Relaxed structures: P-3m1 Pr2O2Se(0001) on Fd-3m Ge(111)

1 cell of Pr2O2Se(0001) on 1 of Ge(111), with [2-1-10] along [10-1]; the film is strained by −0.7% and −0.7% in the plane and +0.7% along its normal. The learned potential PET-MAD placed the film on the substrate, for up to three pairs of terminations. DFT then relaxed up to 6 Å on each side of the interface, with the rest of the substrate held and the rest of the film rigid, and the same atoms of each slab alone.

The interface (14 Ge, 1 H, 6 O, 6 Pr and 3 Se atoms), relaxed in r2SCAN+rVV10:
30
Lattice="4.0008 0 0 -2.0004 3.4648 0 0 0 57.6" pbc="T T F"
H 2.011 1.156 6.799
Ge 2.009 1.157 8.341
Ge 0.008 2.312 9.12
Ge 0.007 2.311 11.565
Ge 0.007 0.001 12.387
Ge 0 0 14.836
Ge 2 1.155 15.652
Ge 2 1.155 18.102
Ge 0 2.31 18.919
Ge 0 2.31 21.369
Ge 0 0 22.186
Ge -1.996 3.459 24.653
Ge 2.003 1.15 25.469
Ge 1.992 1.15 27.94
Ge -0.012 2.307 28.746
O 1.976 3.46 31.103
Pr 1.974 1.152 31.6
Se -0.022 2.304 33.668
Pr 1.981 3.457 35.716
O 1.981 1.146 36.343
O 1.981 3.456 38.126
Pr 1.981 1.147 38.749
Se -0.02 2.301 40.801
Pr 1.981 3.456 42.852
O 1.981 1.146 43.475
O 1.981 3.456 45.259
Pr 1.981 1.147 45.882
Se -0.02 2.305 47.983
Pr 1.978 3.456 50.084
O 1.979 1.145 50.658

The strained slab of P-3m1 Pr2O2Se(0001) alone (6 O, 6 Pr and 3 Se atoms), relaxed in r2SCAN+rVV10:
15
Lattice="4.0008 0 0 -2.0004 3.4648 0 0 0 33.6" pbc="T T F"
O 1.986 3.449 7.035
Pr 1.986 1.139 7.625
Se -0.015 2.294 9.68
Pr 1.985 3.449 11.729
O 1.986 1.139 12.352
O 1.985 3.449 14.136
Pr 1.985 1.139 14.759
Se -0.015 2.294 16.81
Pr 1.985 3.449 18.862
O 1.986 1.139 19.485
O 1.985 3.449 21.268
Pr 1.985 1.139 21.892
Se -0.016 2.297 23.992
Pr 1.983 3.449 26.094
O 1.984 1.137 26.667
